Relaxed point defects in NiO2 (R-3m)

Each is one defect in a periodic cell, named by the atoms that it adds and removes. Nearby atoms may have rearranged, and its site needn't be the most stable one. Unless it was free, the lattice is the bulk crystal's, which may come from another functional.

One O vacancy (Ni32O63), relaxed in r2SCAN+U:
95
Lattice="11.0974 0 0 -16.6461 9.6106 0 5.5487 -3.2035 9.246" pbc="T T T"
Ni -1.387 2.401 0.003
Ni 1.387 2.401 0.003
Ni 4.161 2.4 0.002
Ni 6.936 2.4 0.002
Ni -5.549 4.803 0.003
Ni -2.775 4.803 0.004
Ni 0 4.804 0.002
Ni 2.775 4.803 0.004
Ni -9.71 7.206 0.002
Ni -6.936 7.206 0.004
Ni -4.161 7.206 0.004
Ni -1.387 7.206 0.002
Ni -13.872 9.608 0.003
Ni -11.097 9.609 0.001
Ni -8.323 9.608 0.003
O 1.382 0.797 0.947
O 4.162 0.799 0.945
O 6.935 0.799 0.945
O 9.715 0.797 0.947
O -2.774 3.201 0.946
O 0 3.202 0.946
O 2.774 3.201 0.946
O 5.549 3.201 0.945
O -6.936 5.604 0.947
O -4.162 5.604 0.947
O -1.386 5.604 0.945
O 1.386 5.604 0.945
O -11.097 8.007 0.944
O -8.324 8.007 0.947
O -5.549 8.013 0.948
O -2.774 8.007 0.947
O 2.772 0.006 3.671
O 5.549 0 3.669
O 8.326 0.006 3.671
O -4.165 2.408 3.666
O -1.386 2.401 3.673
O 1.386 2.401 3.673
O 4.165 2.408 3.666
O -5.549 4.801 3.671
O -2.765 4.806 3.669
O 0 4.808 3.68
O 2.765 4.806 3.669
O -12.483 7.207 3.678
O -9.711 7.207 3.678
O -6.934 7.201 3.677
O -4.163 7.201 3.677
Ni 5.549 -1.601 4.62
Ni -1.41 0.818 4.641
Ni 1.41 0.818 4.641
Ni 4.167 0.805 4.614
Ni 6.93 0.805 4.614
Ni -5.549 3.205 4.614
Ni -2.78 3.212 4.614
Ni 0 3.204 4.617
Ni 2.78 3.212 4.614
Ni -9.709 5.609 4.622
Ni -6.932 5.601 4.621
Ni -4.165 5.601 4.621
Ni -1.388 5.609 4.622
Ni -13.875 8.011 4.614
Ni -8.319 8.011 4.614
Ni -5.549 7.997 4.632
O 1.371 -0.778 5.53
O 9.727 -0.778 5.53
O 0 1.582 5.538
O 4.161 -0.794 5.559
O 6.937 -0.794 5.559
O -2.817 1.628 5.583
O 2.817 1.628 5.583
O 5.549 1.602 5.559
O -4.159 3.998 5.56
O -1.39 4.004 5.562
O 1.39 4.004 5.562
O 4.159 3.998 5.56
O -5.549 6.308 5.606
O -11.097 6.412 5.567
O -8.319 6.41 5.562
O -2.779 6.41 5.562
O 5.549 -1.602 8.302
O 8.322 -1.604 8.306
O 11.097 -1.604 8.304
O 13.873 -1.604 8.306
O 1.387 0.799 8.305
O 4.161 0.798 8.305
O 6.937 0.798 8.305
O 9.71 0.799 8.305
O -2.772 3.201 8.306
O 0 3.203 8.307
O 2.772 3.201 8.306
O 5.549 3.201 8.304
O -6.938 5.605 8.305
O -4.159 5.605 8.305
O -1.389 5.603 8.303
O 1.389 5.603 8.303
Ni 0 6.405 9.242
